Relaxed point defects in Ca2PtO4 (Cmmm)

Each is one defect in a periodic cell, named by the atoms that it adds and removes. Nearby atoms may have rearranged, and its site needn't be the most stable one. Unless it was free, the lattice is the bulk crystal's, which may come from another functional.

O in place of one Ca atom (Ca17O37Pt9, charge -5, atomic moments summing to 0.9 μB), loosely relaxed in r2SCAN:
63
Lattice="0 0 9.6875 0 -9.2119 3.2292 10.1726 -4.6059 0" pbc="T T T"
O 10.139 -7.108 1.621
O 6.713 -6.707 1.646
O 3.358 -2.115 1.648
Pt 6.636 -4.626 1.699
O 2.78 -6.473 2.173
O 8.154 -4.594 3.107
Ca 8.539 -11.61 3.244
O 8.8 -9.218 3.22
Ca 4.843 -6.856 3.227
Ca 8.43 -6.882 3.237
O 1.158 -4.555 3.217
Ca 1.661 -2.274 3.23
Ca 5.037 -2.331 3.22
O 2.211 -9.331 3.332
O 5.398 -4.607 3.36
O 4.902 -9.262 3.511
Pt 10.096 -9.192 4.835
O 10.164 -7.128 4.823
O 6.822 -6.654 4.82
Pt 6.904 -4.591 4.763
O 3.357 -2.087 4.849
O 6.735 -11.768 4.889
O 10.007 -11.225 4.93
Pt 3.461 -9.246 4.906
O 3.539 -7.209 5.013
O 8.613 -4.559 5.831
Ca 1.688 -6.913 6.271
O 1.231 -4.564 6.449
O 5.652 -4.613 6.367
Ca 8.449 -11.504 6.503
O 2.055 -9.203 6.455
O 4.757 -9.233 6.547
O 8.83 -9.132 6.495
Ca 5.176 -6.938 6.469
Ca 8.525 -6.695 6.452
Ca 5.076 -2.335 6.473
Ca 1.666 -2.226 6.465
O 6.754 -11.723 8.049
Pt 3.353 -9.199 8.053
Pt 10.13 -9.164 8.081
O 3.368 -7.131 8.062
O 10.156 -7.06 8.105
O 6.846 -6.699 8.066
O 0.006 -6.585 8.068
Pt 6.787 -4.615 8.071
O 3.364 -2.286 8.076
O 1.916 -9.2 9.454
O 4.679 -9.256 9.584
Ca 5.128 -6.796 9.604
Ca 8.435 -11.628 9.663
O 8.81 -9.2 9.651
Ca 8.448 -6.873 9.705
O 1.208 -4.607 9.715
Ca 5.067 -2.427 9.71
Ca 1.713 -2.328 9.709
O 7.904 -4.63 9.79
Ca 1.645 -6.93 9.895
O 4.974 -4.642 10.26
O 3.587 -7.416 11.094
O 9.959 -11.226 11.23
O 6.754 -11.754 11.312
Pt 3.418 -9.398 11.324
Pt 10.08 -9.206 11.305

O in place of one Pt atom (Ca18O37Pt8, charge -2, atomic moments summing to 1.7 μB), loosely relaxed in r2SCAN:
63
Lattice="0 0 9.6875 0 -9.2119 3.2292 10.1726 -4.6059 0" pbc="T T T"
Pt 10.157 -9.162 1.614
O 6.804 -6.611 1.615
Pt 6.799 -4.554 1.615
O 3.395 -3.043 1.619
O 0.004 -2.478 1.618
O 4.899 -9.166 2.784
Ca 8.476 -11.472 3.227
O 8.868 -9.172 3.23
Ca 8.48 -6.871 3.228
O 1.246 -4.576 3.233
O 5.538 -4.573 3.235
O 8.09 -4.569 3.228
Ca 1.756 -2.241 3.188
Ca 5.036 -11.433 3.274
Ca 1.758 -6.912 3.273
Ca 5.023 -6.906 3.274
O 6.786 -11.689 4.846
O 10.155 -11.267 4.842
O 3.391 -10.739 4.841
Pt 10.155 -9.193 4.845
O 10.171 -7.133 4.836
O 3.391 -6.845 4.845
O 6.799 -6.66 4.842
Pt 6.803 -4.586 4.844
O 3.391 -2.04 4.868
Ca 5.031 -11.448 6.417
Ca 1.753 -6.929 6.411
Ca 5.025 -6.929 6.411
Ca 8.477 -11.48 6.461
O 8.856 -9.182 6.455
Ca 8.462 -6.887 6.46
O 1.256 -4.586 6.468
O 5.531 -4.587 6.467
O 8.104 -4.574 6.457
Ca 1.67 -2.254 6.458
O 1.887 -9.181 6.905
O 4.906 -9.18 6.912
O 6.783 -11.738 8.066
O 10.152 -11.238 8.075
Pt 3.394 -9.179 8.104
Pt 10.144 -9.177 8.072
O 3.394 -7.106 8.106
O 6.805 -6.63 8.075
Pt 6.812 -4.57 8.073
O 0.001 -2.507 8.078
O 3.391 -2.041 8.054
Ca 5.103 -11.474 9.687
Ca 8.47 -11.475 9.688
O 2.062 -9.178 9.687
O 4.723 -9.182 9.69
O 8.855 -9.163 9.689
Ca 1.674 -6.885 9.687
Ca 5.12 -6.892 9.688
Ca 8.505 -6.849 9.687
O 1.248 -4.562 9.673
O 5.535 -4.563 9.674
O 8.097 -4.556 9.691
Ca 1.757 -2.224 9.731
O 6.785 -11.717 11.308
O 10.155 -11.217 11.3
Pt 3.392 -9.176 11.272
O 3.393 -7.107 11.266
O 1.881 -9.169 12.467

O in place of one Pt atom (Ca18O37Pt8, charge -4), loosely relaxed in r2SCAN:
63
Lattice="0 0 9.6875 0 -9.2119 3.2292 10.1726 -4.6059 0" pbc="T T T"
Pt 10.141 -9.168 1.614
O 10.158 -7.091 1.619
O 6.809 -6.609 1.611
Pt 6.798 -4.556 1.617
O 3.419 -3.11 1.604
O 3.36 -1.575 1.622
O 4.955 -9.165 2.821
Ca 8.469 -11.48 3.225
O 8.846 -9.182 3.23
Ca 8.47 -6.883 3.229
O 1.226 -4.59 3.232
O 5.544 -4.582 3.237
O 8.096 -4.582 3.229
Ca 1.759 -2.185 3.193
Ca 5.018 -11.354 3.276
Ca 1.765 -6.998 3.278
Ca 4.996 -6.984 3.277
O 6.791 -11.689 4.847
O 10.135 -11.287 4.841
Pt 10.142 -9.212 4.842
O 10.147 -7.155 4.842
O 3.379 -6.783 4.848
O 6.8 -6.677 4.84
Pt 6.804 -4.603 4.846
O 3.384 -2.07 4.882
Ca 5.01 -11.387 6.417
Ca 1.758 -7.026 6.408
Ca 4.998 -7.019 6.406
Ca 8.47 -11.495 6.463
O 8.834 -9.2 6.453
Ca 8.446 -6.906 6.461
O 1.232 -4.606 6.47
O 5.538 -4.603 6.469
O 8.117 -4.59 6.456
Ca 1.668 -2.23 6.458
O 1.817 -9.2 6.872
O 4.956 -9.194 6.87
O 3.387 -2.067 8.042
O 6.789 -11.759 8.071
O 10.132 -11.247 8.079
Pt 3.389 -9.194 8.139
Pt 10.126 -9.19 8.073
O 3.385 -7.106 8.118
O 10.149 -7.128 8.071
O 6.809 -6.636 8.08
Pt 6.817 -4.579 8.07
Ca 8.464 -11.486 9.688
Ca 5.091 -11.447 9.688
O 1.979 -9.193 9.688
O 4.794 -9.193 9.689
O 8.829 -9.17 9.69
Ca 1.673 -6.939 9.687
Ca 5.108 -6.942 9.689
Ca 8.505 -6.852 9.686
O 1.226 -4.57 9.672
O 5.544 -4.564 9.67
O 8.105 -4.561 9.693
Ca 1.764 -2.16 9.729
Pt 3.386 -9.187 11.238
O 6.791 -11.729 11.303
O 10.135 -11.22 11.297
O 3.385 -7.104 11.252
O 1.818 -9.179 12.508

O in place of one Pt atom (Ca18O37Pt8, charge -6), loosely relaxed in r2SCAN:
63
Lattice="0 0 9.6875 0 -9.2119 3.2292 10.1726 -4.6059 0" pbc="T T T"
Pt 6.94 -4.554 1.521
Pt 10.147 -9.173 1.613
O 6.862 -6.619 1.574
O 3.428 -3.095 1.636
O 0.025 -2.519 1.612
O 3.366 -1.559 1.629
O 8.671 -4.566 2.568
O 4.931 -9.148 2.844
O 5.719 -4.578 3.132
Ca 8.489 -11.496 3.233
O 8.856 -9.135 3.223
Ca 8.51 -6.681 3.235
O 1.238 -4.571 3.228
Ca 1.762 -2.171 3.194
Ca 5.016 -11.385 3.271
Ca 1.773 -6.978 3.27
Ca 5.046 -6.941 3.276
O 6.831 -11.672 4.815
O 10.166 -11.228 4.829
Pt 10.141 -9.183 4.838
O 3.373 -6.744 4.826
O 6.795 -6.698 4.839
Pt 6.818 -4.608 4.832
O 10.148 -7.114 4.863
O 3.383 -2.105 4.865
Ca 5.068 -11.365 6.426
O 8.837 -9.223 6.448
Ca 1.76 -7.028 6.4
Ca 4.982 -6.86 6.429
Ca 8.501 -11.672 6.462
Ca 8.392 -6.887 6.461
O 1.231 -4.611 6.472
Ca 5.047 -2.445 6.466
Ca 1.666 -2.249 6.458
O 7.96 -4.598 6.552
O 1.818 -9.194 6.867
O 4.923 -9.142 6.86
O 5.002 -4.632 7.047
O 6.781 -11.744 8.066
O 10.129 -11.266 8.094
Pt 3.379 -9.218 8.149
Pt 10.12 -9.208 8.07
O 3.349 -7.155 8.14
O 10.152 -7.145 8.06
O 6.778 -6.66 8.116
Pt 6.671 -4.591 8.148
O 3.357 -2.04 8.058
O 8.201 -4.549 9.539
Ca 8.397 -11.53 9.692
O 4.773 -9.251 9.704
O 1.954 -9.216 9.705
O 8.834 -9.18 9.692
Ca 1.656 -6.957 9.694
Ca 5.102 -6.947 9.686
Ca 8.533 -6.803 9.697
O 1.234 -4.584 9.665
Ca 1.766 -2.153 9.737
O 5.449 -4.583 9.79
Pt 3.377 -9.183 11.249
O 6.733 -11.726 11.34
O 10.123 -11.234 11.289
O 3.383 -7.092 11.256
O 1.811 -9.166 12.538

O in place of one Pt atom (Ca18O37Pt8, charge -3, atomic moments summing to 0.9 μB), loosely relaxed in r2SCAN:
63
Lattice="0 0 9.6875 0 -9.2119 3.2292 10.1726 -4.6059 0" pbc="T T T"
Pt 10.152 -9.159 1.613
O 10.17 -7.082 1.618
O 6.81 -6.608 1.612
Pt 6.803 -4.552 1.615
O 3.396 -3.076 1.618
O 3.392 -1.558 1.611
O 4.923 -9.165 2.821
Ca 8.479 -11.473 3.225
O 8.862 -9.173 3.23
Ca 8.478 -6.873 3.228
O 1.237 -4.574 3.232
O 5.546 -4.573 3.234
O 8.096 -4.571 3.228
Ca 1.762 -2.205 3.187
Ca 5.031 -11.397 3.274
Ca 1.77 -6.943 3.281
Ca 5.01 -6.938 3.28
O 6.794 -11.688 4.846
O 10.149 -11.268 4.842
Pt 10.151 -9.195 4.846
O 10.163 -7.136 4.839
O 3.391 -6.771 4.847
O 6.804 -6.661 4.841
Pt 6.806 -4.589 4.844
O 3.391 -2.048 4.871
Ca 5.025 -11.414 6.415
Ca 1.766 -6.965 6.404
Ca 5.012 -6.967 6.405
Ca 8.479 -11.482 6.462
O 8.847 -9.185 6.455
Ca 8.456 -6.892 6.46
O 1.249 -4.587 6.469
O 5.54 -4.59 6.469
O 8.113 -4.576 6.456
Ca 1.675 -2.235 6.457
O 1.863 -9.182 6.87
O 4.93 -9.183 6.876
O 6.789 -11.742 8.069
O 10.147 -11.236 8.077
Pt 3.394 -9.179 8.11
Pt 10.139 -9.177 8.071
O 3.394 -7.098 8.109
O 10.166 -7.114 8.073
O 6.81 -6.628 8.078
Pt 6.818 -4.57 8.073
O 3.391 -2.05 8.051
Ca 5.097 -11.456 9.687
Ca 8.472 -11.475 9.687
O 2.045 -9.178 9.689
O 4.74 -9.184 9.692
O 8.846 -9.161 9.688
Ca 1.68 -6.905 9.687
Ca 5.116 -6.914 9.689
Ca 8.509 -6.845 9.686
O 1.24 -4.559 9.672
O 5.542 -4.562 9.672
O 8.106 -4.554 9.691
Ca 1.763 -2.187 9.732
O 6.792 -11.718 11.304
O 10.151 -11.213 11.298
Pt 3.392 -9.176 11.272
O 3.393 -7.1 11.264
O 1.857 -9.167 12.505

Ca in place of one O atom (Ca19O35Pt9, charge +2), loosely relaxed in r2SCAN:
63
Lattice="0 0 9.6875 0 -9.2119 3.2292 10.1726 -4.6059 0" pbc="T T T"
Ca 5.11 -2.332 0.017
O 6.816 -6.674 1.632
Pt 6.871 -4.609 1.618
O 0.023 -2.634 1.611
O 3.409 -2.066 1.614
O 4.662 -9.224 3.236
O 8.92 -9.204 3.232
Ca 5.127 -6.92 3.242
Ca 8.515 -6.903 3.248
O 1.297 -4.581 3.233
O 5.605 -4.602 3.233
O 8.146 -4.613 3.233
Ca 1.703 -2.257 3.249
Ca 8.439 -11.438 3.273
Ca 1.787 -6.778 3.275
Pt 3.378 -9.211 4.783
O 3.41 -7.143 4.836
O 0.024 -6.681 4.825
O 6.801 -6.671 4.844
Pt 6.863 -4.605 4.846
O 6.812 -11.756 4.863
Pt 0.023 -4.61 4.854
O 0.012 -2.546 4.886
O 3.383 -2.067 4.853
O 2.06 -9.209 6.434
Ca 8.392 -7.049 6.427
Ca 1.784 -2.396 6.445
Ca 5.096 -11.486 6.471
Ca 8.512 -11.539 6.457
O 8.923 -9.245 6.475
Ca 1.694 -6.953 6.456
Ca 5.058 -6.884 6.473
O 1.295 -4.629 6.475
O 5.584 -4.593 6.468
O 8.214 -4.603 6.486
O 4.614 -9.198 6.6
Ca 10.113 -4.607 7.838
O 6.802 -11.755 8.067
Pt 3.291 -9.212 8.102
O 3.378 -7.144 8.085
O 6.804 -6.671 8.081
O 0.014 -6.574 8.106
Pt 0.023 -4.553 8.08
Pt 6.855 -4.606 8.075
O 0.015 -2.342 8.08
O 3.386 -2.073 8.131
O 8.217 -4.607 9.646
Ca 5.08 -11.495 9.704
Ca 8.39 -11.381 9.654
O 4.565 -9.218 9.68
O 8.92 -9.192 9.7
Ca 8.431 -6.974 9.726
Ca 5.101 -6.949 9.705
Ca 1.798 -6.828 9.679
O 1.299 -4.606 9.697
O 5.591 -4.626 9.68
Ca 1.788 -2.417 9.736
O 1.929 -9.213 9.805
O 6.81 -11.749 11.308
O 0.012 -6.863 11.303
Pt 0.021 -4.657 11.315
O 3.394 -7.15 11.358
Pt 3.315 -9.217 11.452

Ca in place of one O atom (Ca19O35Pt9, charge -2), loosely relaxed in r2SCAN:
63
Lattice="0 0 9.6875 0 -9.2119 3.2292 10.1726 -4.6059 0" pbc="T T T"
Pt 6.767 -4.608 1.628
O 3.364 -2.141 1.618
O 6.777 -6.692 1.653
O 0.009 -2.578 1.651
Ca 5.086 -11.464 3.249
O 8.908 -9.259 3.211
O 4.423 -9.189 3.209
Ca 8.426 -6.893 3.248
O 1.293 -4.647 3.227
Ca 1.735 -2.278 3.249
Ca 8.459 -11.612 3.279
Ca 1.746 -6.93 3.267
Ca 5.017 -6.781 3.255
O 7.925 -4.64 3.333
Ca 5.079 -2.354 3.26
O 5.04 -4.607 3.926
Pt 3.208 -9.254 4.834
Pt 0.009 -4.656 4.837
O 6.777 -11.729 4.854
O 3.315 -7.187 4.873
O 0.004 -6.726 4.858
O 6.75 -6.73 4.873
O 0 -2.591 4.853
O 3.415 -2.06 4.869
Pt 6.714 -4.636 4.973
Ca 8.39 -7.04 6.425
O 8.328 -4.595 6.388
Ca 1.812 -2.406 6.415
Ca 8.429 -11.609 6.469
O 8.91 -9.271 6.46
Ca 1.701 -7.02 6.479
Ca 5.07 -7.018 6.46
O 1.295 -4.658 6.451
O 2.088 -9.25 6.585
O 5.525 -4.62 6.662
O 5.027 -9.258 6.82
Pt 6.989 -4.582 8.048
O 0.038 -2.392 8.016
O 6.786 -11.797 8.13
O 10.168 -11.184 8.107
Pt 3.506 -9.215 8.112
O 3.447 -7.123 8.085
O 6.891 -6.638 8.075
Pt 0.023 -4.54 8.06
O 3.324 -2.063 8.094
O 8.746 -4.576 9.201
O 4.951 -9.224 9.543
O 1.959 -9.185 9.593
Ca 1.848 -6.762 9.642
O 5.685 -4.591 9.593
Ca 5.087 -11.46 9.705
Ca 8.379 -11.323 9.665
O 8.921 -9.094 9.677
Ca 5.173 -7.011 9.697
Ca 8.471 -6.755 9.748
O 1.309 -4.515 9.674
Ca 1.749 -2.236 9.726
Ca 0.058 -9.18 10.842
O 0.037 -6.763 11.239
O 6.847 -11.707 11.311
Pt 3.134 -9.184 11.343
O 3.334 -7.095 11.306
Pt 0.022 -4.617 11.294

Ca in place of one O atom (Ca19O35Pt9, charge -4), loosely relaxed in r2SCAN:
63
Lattice="0 0 9.6875 0 -9.2119 3.2292 10.1726 -4.6059 0" pbc="T T T"
Pt 6.75 -4.584 1.625
Pt 0.004 -4.544 1.625
O 3.384 -2.117 1.627
O 0.026 -1.728 1.633
O 6.766 -6.669 1.66
Ca 8.537 -11.667 3.218
Ca 5.088 -11.466 3.25
O 4.469 -9.187 3.206
O 8.882 -9.218 3.244
Ca 1.698 -6.9 3.202
Ca 5.022 -6.78 3.249
Ca 8.539 -6.798 3.178
O 1.293 -4.591 3.246
Ca 1.635 -2.189 3.186
O 7.885 -4.604 3.343
Ca 5.073 -2.341 3.258
O 5.007 -4.588 3.893
O 6.792 -11.705 4.834
Pt 3.261 -9.226 4.836
O 3.31 -7.157 4.849
O 0.002 -6.712 4.848
Pt 0.004 -4.642 4.838
O 10.17 -7.176 4.882
O 6.728 -6.722 4.86
O 3.445 -2.051 4.871
Pt 6.67 -4.631 4.963
Ca 8.34 -7.101 6.416
O 8.267 -4.66 6.373
Ca 1.86 -2.468 6.412
Ca 8.422 -11.595 6.462
O 8.9 -9.297 6.47
Ca 1.7 -7.014 6.465
Ca 5.045 -7.004 6.458
O 1.307 -4.684 6.46
O 2.164 -9.212 6.604
O 5.448 -4.615 6.632
O 5.087 -9.238 6.845
Ca 0.033 -0.177 7.616
Pt 6.934 -4.605 8.024
O 0.037 -2.482 8.015
Pt 3.549 -9.21 8.13
O 3.436 -7.116 8.105
O 6.855 -6.654 8.066
O 0 -6.634 8.093
Pt 0.023 -4.581 8.076
O 3.331 -2.092 8.114
O 6.808 -11.789 8.152
O 8.616 -4.659 9.157
O 1.996 -9.251 9.598
O 5.01 -9.209 9.556
O 5.651 -4.586 9.59
Ca 5.133 -11.427 9.713
Ca 8.5 -11.393 9.729
O 8.901 -9.121 9.67
Ca 5.166 -6.996 9.703
Ca 1.766 -6.827 9.695
O 1.312 -4.528 9.68
Ca 8.525 -6.786 9.815
Ca 1.682 -2.231 9.797
O 0.103 -7.3 11.235
O 6.852 -11.718 11.307
O 3.347 -7.116 11.304
Pt 3.159 -9.217 11.352

Ca in place of one O atom (Ca19O35Pt9, charge +1, atomic moments summing to 1 μB), loosely relaxed in r2SCAN:
63
Lattice="0 0 9.6875 0 -9.2119 3.2292 10.1726 -4.6059 0" pbc="T T T"
O 6.815 -6.671 1.637
Pt 6.868 -4.606 1.618
O 0.018 -2.631 1.615
O 3.392 -2.082 1.626
Ca 5.08 -11.503 3.243
O 4.569 -9.224 3.216
O 8.915 -9.209 3.23
Ca 5.096 -6.958 3.239
Ca 8.509 -6.905 3.248
O 1.293 -4.595 3.233
O 5.602 -4.607 3.23
O 8.15 -4.616 3.23
Ca 8.434 -11.443 3.27
Ca 1.784 -6.817 3.277
Ca 1.719 -2.248 3.252
Pt 3.31 -9.213 4.801
O 3.392 -7.131 4.848
O 0.017 -6.688 4.83
O 6.798 -6.687 4.835
Pt 6.861 -4.615 4.842
O 6.81 -11.752 4.857
Pt 0.019 -4.617 4.852
O 0.006 -2.555 4.88
O 3.402 -2.075 4.858
Ca 8.385 -7.046 6.425
Ca 1.787 -2.384 6.436
Ca 8.508 -11.542 6.458
Ca 5.1 -11.439 6.472
O 2.081 -9.213 6.493
O 8.917 -9.245 6.472
Ca 1.707 -6.973 6.461
Ca 5.062 -6.929 6.472
O 1.291 -4.63 6.471
O 5.591 -4.598 6.468
O 8.219 -4.603 6.484
O 4.794 -9.193 6.75
Ca 10.139 -4.605 7.832
O 6.814 -11.775 8.066
Pt 3.368 -9.211 8.12
O 3.396 -7.134 8.09
O 6.817 -6.653 8.082
O 0.008 -6.571 8.104
Pt 6.857 -4.597 8.076
Pt 0.02 -4.549 8.077
O 0.003 -2.346 8.073
O 3.354 -2.085 8.115
O 4.726 -9.218 9.611
O 8.225 -4.602 9.648
Ca 5.08 -11.46 9.705
Ca 8.381 -11.379 9.656
O 1.897 -9.21 9.748
O 8.917 -9.188 9.698
Ca 5.101 -6.985 9.704
Ca 8.425 -6.969 9.726
Ca 1.803 -6.831 9.671
O 1.295 -4.594 9.694
O 5.593 -4.614 9.68
Ca 1.784 -2.377 9.738
O 6.808 -11.737 11.314
O 3.364 -7.137 11.342
O 0.001 -6.854 11.296
Pt 0.02 -4.655 11.312
Pt 3.208 -9.217 11.419

Ca in place of one O atom (Ca19O35Pt9, charge -1, atomic moments summing to 1 μB), loosely relaxed in r2SCAN:
63
Lattice="0 0 9.6875 0 -9.2119 3.2292 10.1726 -4.6059 0" pbc="T T T"
O 6.783 -6.701 1.646
Pt 6.765 -4.618 1.64
O 0.014 -2.585 1.641
O 3.386 -2.128 1.604
Ca 5.123 -11.509 3.249
O 8.911 -9.252 3.215
O 4.564 -9.19 3.222
O 1.294 -4.618 3.225
Ca 1.72 -2.274 3.243
Ca 8.467 -11.606 3.281
Ca 1.765 -6.853 3.264
Ca 8.433 -6.892 3.25
Ca 5.054 -6.757 3.253
O 7.917 -4.638 3.342
Ca 5.066 -2.421 3.254
O 5.016 -4.606 3.972
Pt 3.307 -9.246 4.798
O 0.015 -6.715 4.848
Pt 0.011 -4.645 4.837
O 6.782 -11.742 4.866
O 3.344 -7.189 4.855
O 6.753 -6.705 4.889
O 0.005 -2.58 4.859
O 3.386 -2.049 4.858
Pt 6.714 -4.619 4.981
Ca 8.398 -7.037 6.428
O 8.328 -4.592 6.395
Ca 1.809 -2.418 6.425
Ca 8.439 -11.612 6.468
O 8.913 -9.271 6.461
O 2.066 -9.24 6.494
Ca 1.692 -7.001 6.467
Ca 5.052 -6.924 6.458
O 1.298 -4.656 6.451
O 4.796 -9.246 6.672
O 5.523 -4.604 6.674
O 0.05 -2.395 8.024
O 6.774 -11.767 8.127
Pt 3.404 -9.21 8.087
O 3.417 -7.123 8.075
O 6.876 -6.658 8.074
O 0.003 -6.586 8.105
Pt 6.991 -4.591 8.055
Pt 0.024 -4.549 8.059
O 3.361 -2.06 8.112
O 8.731 -4.585 9.213
O 4.783 -9.215 9.558
O 5.689 -4.608 9.599
Ca 5.078 -11.492 9.701
Ca 8.391 -11.34 9.664
O 1.994 -9.193 9.678
O 8.925 -9.11 9.678
Ca 5.166 -6.968 9.698
Ca 1.842 -6.774 9.652
Ca 8.474 -6.774 9.745
O 1.306 -4.543 9.676
Ca 1.764 -2.31 9.723
Ca 0.047 -9.188 10.864
O 6.853 -11.722 11.305
O 3.368 -7.108 11.323
O 0.049 -6.773 11.25
Pt 0.02 -4.623 11.3
Pt 3.243 -9.19 11.396

Ca in place of one O atom (Ca19O35Pt9, charge -3, atomic moments summing to 0.9 μB), loosely relaxed in r2SCAN:
63
Lattice="0 0 9.6875 0 -9.2119 3.2292 10.1726 -4.6059 0" pbc="T T T"
O 6.777 -6.713 1.646
Pt 6.761 -4.627 1.633
O 0.009 -2.568 1.649
O 3.364 -2.145 1.623
Ca 5.084 -11.457 3.249
O 4.427 -9.18 3.217
Ca 8.424 -6.96 3.248
Ca 1.711 -2.307 3.246
Ca 8.458 -11.57 3.275
Ca 1.731 -6.882 3.269
Ca 5.019 -6.78 3.258
O 7.918 -4.66 3.335
O 1.23 -4.643 3.287
Ca 5.076 -2.359 3.262
O 8.703 -9.259 3.458
O 5.025 -4.608 3.94
Pt 3.203 -9.258 4.837
O 6.766 -11.756 4.857
O 10.162 -11.347 4.875
Pt 10.131 -9.269 4.877
O 3.312 -7.191 4.872
O 10.16 -7.195 4.874
O 6.738 -6.719 4.883
O 3.417 -2.067 4.867
Pt 6.711 -4.634 4.976
Ca 8.391 -7.057 6.426
O 1.345 -4.669 6.41
O 8.324 -4.589 6.387
Ca 1.816 -2.423 6.42
Ca 8.427 -11.612 6.466
O 8.859 -9.284 6.497
Ca 1.702 -7.017 6.484
Ca 5.068 -7.02 6.463
O 2.086 -9.263 6.59
O 5.521 -4.613 6.666
O 5.033 -9.263 6.814
Pt 6.99 -4.576 8.049
Pt 0.071 -4.536 8.012
O 0.05 -2.378 7.995
O 6.791 -11.793 8.133
Pt 3.513 -9.221 8.111
O 3.451 -7.137 8.087
O 0.011 -6.581 8.088
O 6.89 -6.631 8.078
O 3.339 -2.03 8.088
O 8.738 -4.576 9.203
O 1.519 -4.497 9.408
O 4.979 -9.217 9.526
O 1.972 -9.18 9.596
O 8.986 -9.081 9.611
Ca 1.842 -6.71 9.647
O 5.685 -4.589 9.592
Ca 5.092 -11.451 9.704
Ca 8.401 -11.279 9.662
Ca 5.167 -7.004 9.699
Ca 8.49 -6.773 9.746
Ca 1.747 -2.288 9.717
Ca 0.06 -9.167 10.842
O 0.036 -6.789 11.234
O 6.849 -11.699 11.303
Pt 3.138 -9.163 11.347
O 3.336 -7.07 11.317
Pt 0.017 -4.627 11.295

Ca in place of one O atom (Ca19O35Pt9, charge -5, atomic moments summing to 0.9 μB), loosely relaxed in r2SCAN:
63
Lattice="0 0 9.6875 0 -9.2119 3.2292 10.1726 -4.6059 0" pbc="T T T"
Pt 6.734 -4.607 1.621
O 3.391 -2.087 1.636
O 0.007 -1.71 1.636
O 6.759 -6.693 1.654
Pt 0.132 -4.534 1.693
Ca 8.529 -11.652 3.211
Ca 5.069 -11.482 3.248
O 4.472 -9.189 3.21
O 8.88 -9.222 3.195
Ca 1.691 -6.869 3.188
Ca 5.012 -6.763 3.248
Ca 8.531 -6.823 3.178
Ca 1.629 -2.192 3.18
O 1.391 -4.575 3.325
O 7.871 -4.611 3.336
Ca 5.075 -2.332 3.259
O 4.993 -4.574 3.9
O 6.773 -11.739 4.824
O 10.169 -11.336 4.825
Pt 10.14 -9.258 4.809
Pt 3.256 -9.209 4.837
O 3.303 -7.138 4.847
O 10.155 -7.177 4.871
O 6.718 -6.707 4.861
O 3.437 -2.046 4.873
Pt 6.666 -4.624 4.961
O 8.679 -9.333 6.201
Ca 8.348 -7.16 6.421
O 1.252 -4.69 6.409
O 8.254 -4.657 6.367
Ca 1.838 -2.502 6.413
Ca 8.426 -11.571 6.459
Ca 1.681 -6.989 6.464
Ca 5.043 -7.006 6.455
O 2.158 -9.199 6.608
O 5.44 -4.617 6.63
O 5.081 -9.232 6.846
Ca 0.021 -0.174 7.594
Pt 6.931 -4.609 8.019
O 0.044 -2.46 8.015
O 10.168 -11.248 8.09
Pt 3.544 -9.207 8.134
O 3.433 -7.113 8.103
O 6.853 -6.659 8.067
Pt 0.04 -4.57 8.088
O 3.329 -2.109 8.108
O 6.806 -11.779 8.154
O 8.607 -4.657 9.156
O 5.027 -9.217 9.545
O 2 -9.26 9.604
O 5.643 -4.6 9.581
Ca 5.124 -11.436 9.711
Ca 8.513 -11.335 9.725
Ca 5.155 -7.005 9.703
Ca 1.755 -6.77 9.698
O 9.015 -9.102 9.774
Ca 8.539 -6.798 9.81
Ca 1.677 -2.277 9.801
O 1.578 -4.521 9.951
O 0.081 -7.298 11.222
O 6.845 -11.722 11.298
O 3.35 -7.141 11.304
Pt 3.159 -9.23 11.355

Pt in place of one O atom (Ca18O35Pt10, charge -2), loosely relaxed in r2SCAN:
63
Lattice="0 0 9.6875 0 -9.2119 3.2292 10.1726 -4.6059 0" pbc="T T T"
O 6.797 -6.658 1.596
Pt 6.805 -4.59 1.591
O 0.006 -2.493 1.613
O 3.399 -2.084 1.596
O 4.436 -9.205 3.095
Ca 8.524 -11.514 3.215
O 8.863 -9.183 3.219
Ca 5.057 -6.965 3.197
Ca 8.485 -6.887 3.208
Ca 1.755 -6.77 3.244
O 5.501 -4.602 3.183
O 8.077 -4.604 3.216
O 1.265 -4.518 3.209
Ca 1.719 -2.193 3.22
O 6.799 -11.73 4.807
Pt 3.32 -9.202 4.784
Pt 10.163 -9.183 4.831
O 3.397 -7.107 4.822
O 10.156 -7.11 4.828
O 6.777 -6.72 4.803
O 0.007 -6.628 4.846
Pt 6.774 -4.637 4.822
O 3.427 -2.088 4.853
Ca 8.47 -11.52 6.445
Ca 5.108 -11.365 6.442
O 8.874 -9.228 6.431
Ca 5.109 -7.071 6.442
Ca 8.46 -6.926 6.445
O 1.271 -4.63 6.441
O 8.08 -4.627 6.42
O 2.259 -9.194 6.537
Ca 1.729 -6.97 6.454
O 5.51 -4.64 6.456
Ca 1.663 -2.275 6.457
O 5.216 -9.216 7.02
O 10.154 -11.367 8.044
Pt 10.149 -9.277 8.049
O 10.154 -7.247 8.048
Pt 6.812 -4.591 8.047
O 3.329 -2.092 8.034
O 6.798 -11.804 8.065
Pt 3.532 -9.218 8.131
O 3.429 -7.137 8.09
O 6.82 -6.635 8.068
O 1.984 -9.241 9.49
O 8.15 -4.589 9.648
Ca 5.089 -11.485 9.667
Ca 8.478 -11.54 9.674
O 8.859 -9.226 9.669
Ca 1.648 -7.007 9.685
Ca 5.104 -6.956 9.661
Ca 8.533 -6.885 9.671
O 1.254 -4.673 9.666
O 5.535 -4.581 9.661
Ca 1.752 -2.425 9.707
O 4.753 -9.221 9.802
Pt 3.121 -9.22 11.229
O 6.794 -11.725 11.29
O 10.151 -11.216 11.287
Pt 10.145 -9.177 11.284
O 3.326 -7.135 11.255
Pt 0.692 -9.202 12.264
Ca 5.072 -11.436 12.889
